Relaxed structures: Ba0.5Pb0.5Hf0.25Ti0.75O3/PbSn0.25Ti0.75O3 on BiSc0.75In0.25O3(001)

Each layer is strained to the substrate's lattice, and an alloy is one ordered cell. In a superlattice, the layers' middles were held while the interfaces relaxed.

Bulk PbSn0.25Ti0.75O3, strained in its (001) plane, started from a⁻a⁻c⁻ tilts (PbSn0.25Ti0.75O3), relaxed in r2SCAN:
{"group": "P-1", "cell": {"a": 5.721, "b": 5.721, "c": 7.801, "alpha": 90.01, "beta": 90.13, "gamma": 90.0}, "sites": [["O", "2i", 0.0445, 0.0001, 0.2579], ["O", "2i", 0.25, 0.7495, 0.5233], ["O", "2i", 0.2505, 0.25, 0.5234], ["O", "2i", 0.2557, 0.7441, 0.9729], ["O", "2i", 0.2563, 0.2553, 0.9728], ["O", "2i", 0.4617, 0.4998, 0.2519], ["Pb", "2i", 0.0155, 0.5, 0.7447], ["Pb", "2i", 0.4934, 0.9998, 0.7447], ["Sn", "1a", 0, 0, 0], ["Ti", "1b", 0, 0, 0.5], ["Ti", "1e", 0.5, 0.5, 0], ["Ti", "1h", 0.5, 0.5, 0.5]]}

A superlattice of the two layers (5 Ba, 3 Hf, 72 O, 19 Pb, 3 Sn and 18 Ti atoms), relaxed in r2SCAN:
120
Lattice="5.721 0 0 0 5.721 0 -0.0554 -0.0009 47.3086" pbc="T T T"
Hf 0.032 0.07 0.028
O 4.196 1.396 0.006
O 1.47 1.464 0.03
Ti 2.883 2.92 0.035
O 4.285 4.192 0.116
Ba 2.827 0.031 2.029
O 2.95 2.845 2.058
Pb 5.472 3.041 2.105
O 0.026 5.618 2.086
Ti 5.628 0.08 4.01
O 1.461 1.42 4.02
O 4.343 1.373 4.007
Ti 2.67 2.874 4.004
O 4.387 4.244 3.998
O 1.504 4.251 4.012
Pb 5.463 2.973 5.931
O 0.002 5.638 5.925
Ba 2.817 0.01 5.978
O 2.98 2.86 5.968
Hf 0.001 0 7.984
O 1.476 1.468 7.984
O 4.247 1.469 7.983
Ti 2.861 2.86 7.984
O 1.475 4.252 7.984
O 4.247 4.253 7.984
Ba 2.862 0 10.006
O 2.858 2.86 10.012
O 0.001 0 10.053
Pb 0.008 2.861 10.071
Ti 0.001 0 11.976
O 1.415 1.447 11.976
O 4.307 1.446 11.976
Ti 2.862 2.86 11.976
O 1.416 4.275 11.976
O 4.308 4.274 11.976
O 0.001 0 13.899
Ba 2.861 0 13.945
Pb -0.006 2.86 13.881
O 2.865 2.861 13.94
O 1.466 1.451 15.94
Ti 2.908 2.873 15.948
O 4.214 4.26 15.946
Hf 0.01 0.039 15.964
O 4.222 1.454 15.951
O 1.428 4.223 15.972
Ba 2.873 0.048 17.989
O 2.774 2.838 17.964
Pb 0.243 3.053 17.986
O 0.01 5.601 18.034
O 4.28 1.373 19.947
Ti 2.961 2.993 19.925
O 1.41 4.139 19.936
O 4.264 4.218 19.898
Ti -0.014 0.173 19.955
O 1.399 1.323 19.976
Pb 0.215 3.088 21.816
O 2.831 2.758 21.899
O 5.667 5.537 21.85
Pb 2.862 0.334 21.953
O 1.515 1.331 23.822
O 1.379 4.139 23.832
Sn -0.015 0.03 23.871
O 4.192 1.39 23.91
Ti 2.911 2.972 23.873
O 4.234 4.234 23.937
Pb 2.819 0.334 25.806
O 2.715 2.744 25.845
Pb 0.166 3.103 25.896
O 0.11 5.551 25.893
O 4.269 1.36 27.688
O 4.285 4.213 27.704
Ti 5.667 0.17 27.795
Ti 2.929 3.038 27.807
O 1.399 1.308 27.895
O 1.416 4.142 27.895
Pb 2.81 0.251 29.703
O 3.022 2.749 29.737
Pb 0.097 3.067 29.712
O 5.502 5.59 29.69
O 1.444 1.463 31.496
O 1.446 4.259 31.496
Sn -0.02 0 31.707
Ti 2.84 2.86 31.707
O 4.235 1.461 31.918
O 4.236 4.258 31.918
O 0.231 -0.001 33.718
Pb 2.872 -0.001 33.698
O 2.616 2.86 33.672
Pb 5.609 2.86 33.699
O 4.261 1.431 35.426
O 4.261 4.288 35.426
Ti -0.029 -0.001 35.607
Ti 2.832 2.86 35.607
O 1.402 1.432 35.789
O 1.402 4.289 35.789
Pb 2.791 0 37.517
O 5.432 -0.001 37.496
Pb 0.054 2.86 37.515
O 3.047 2.86 37.542
O 1.414 1.439 39.317
O 1.345 4.186 39.379
Sn -0.024 0.014 39.493
Ti 2.917 2.9 39.477
O 4.183 1.444 39.644
O 4.166 4.279 39.595
Pb 3.032 0.221 41.491
O 2.631 2.781 41.472
Pb 0.231 2.993 41.482
O 5.649 5.644 41.508
O 4.177 4.248 43.349
Ti 0.106 0.041 43.41
O 4.137 1.381 43.376
Ti 2.969 2.952 43.4
O 1.294 4.224 43.446
O 1.302 1.381 43.464
Pb 3.008 0.27 45.319
O 5.521 5.61 45.298
O 2.757 2.79 45.354
Pb 0.228 3.025 45.357
O 1.42 4.23 47.298
